Relaxed point defects in CaMg2Pt (Cmcm)

Each is one defect in a periodic cell, named by the atoms that it adds and removes. Nearby atoms may have rearranged, and its site needn't be the most stable one. Unless it was free, the lattice is the bulk crystal's, which may come from another functional.

One Mg vacancy (Ca12Mg23Pt12), relaxed in r2SCAN:
47
Lattice="0 10.5501 0 6.3872 -5.275 8.0716 0 -21.1001 -16.1431" pbc="T T T"
Pt 0 -13.043 -14.121
Ca 0 -9.938 -14.114
Mg 2.115 -12.248 -12.587
Mg 0 -6.995 -12.622
Mg 2.137 -19.423 -11.595
Mg 0 -14.134 -11.613
Ca 4.305 -21.69 -10.101
Pt 4.264 -18.641 -10.079
Ca 2.148 -16.395 -10.078
Pt 2.159 -13.349 -10.064
Ca 0 -11.146 -10.092
Pt 0 -8.1 -10.087
Mg 2.137 -8.861 -8.551
Mg 0 -3.576 -8.558
Mg 4.405 -13.993 -8.507
Mg 4.27 -17.51 -7.578
Mg 2.122 -12.235 -7.585
Mg 0 -6.96 -7.606
Ca 4.297 -10.005 -6.092
Pt 2.147 -7.732 -6.072
Ca 2.146 -4.678 -6.065
Pt 0 -2.453 -6.055
Ca 0 0.594 -6.057
Pt 4.191 -13.054 -5.97
Mg 0 3.594 -4.575
Mg 4.272 -6.973 -4.515
Mg 2.117 -1.681 -4.498
Mg 2.16 -8.86 -3.58
Mg 0 -3.586 -3.562
Mg 4.251 -14.148 -3.523
Pt 0 2.409 -2.175
Ca 4.239 -11.12 -2.007
Pt 4.228 -8.074 -1.993
Ca 2.082 -5.865 -2.029
Pt 2.123 -2.816 -2.007
Ca 0 -0.557 -2.041
Mg 4.25 -3.586 -0.479
Mg 0 7.068 -0.507
Mg 1.982 1.832 -0.436
Mg 4.265 -6.96 0.486
Mg 2.117 -1.685 0.494
Pt 4.24 -2.457 2
Ca 4.241 0.597 2.007
Ca 2.09 5.82 1.979
Pt 2.196 2.771 2.102
Mg 4.27 3.594 3.573
Mg 4.227 -3.585 4.492
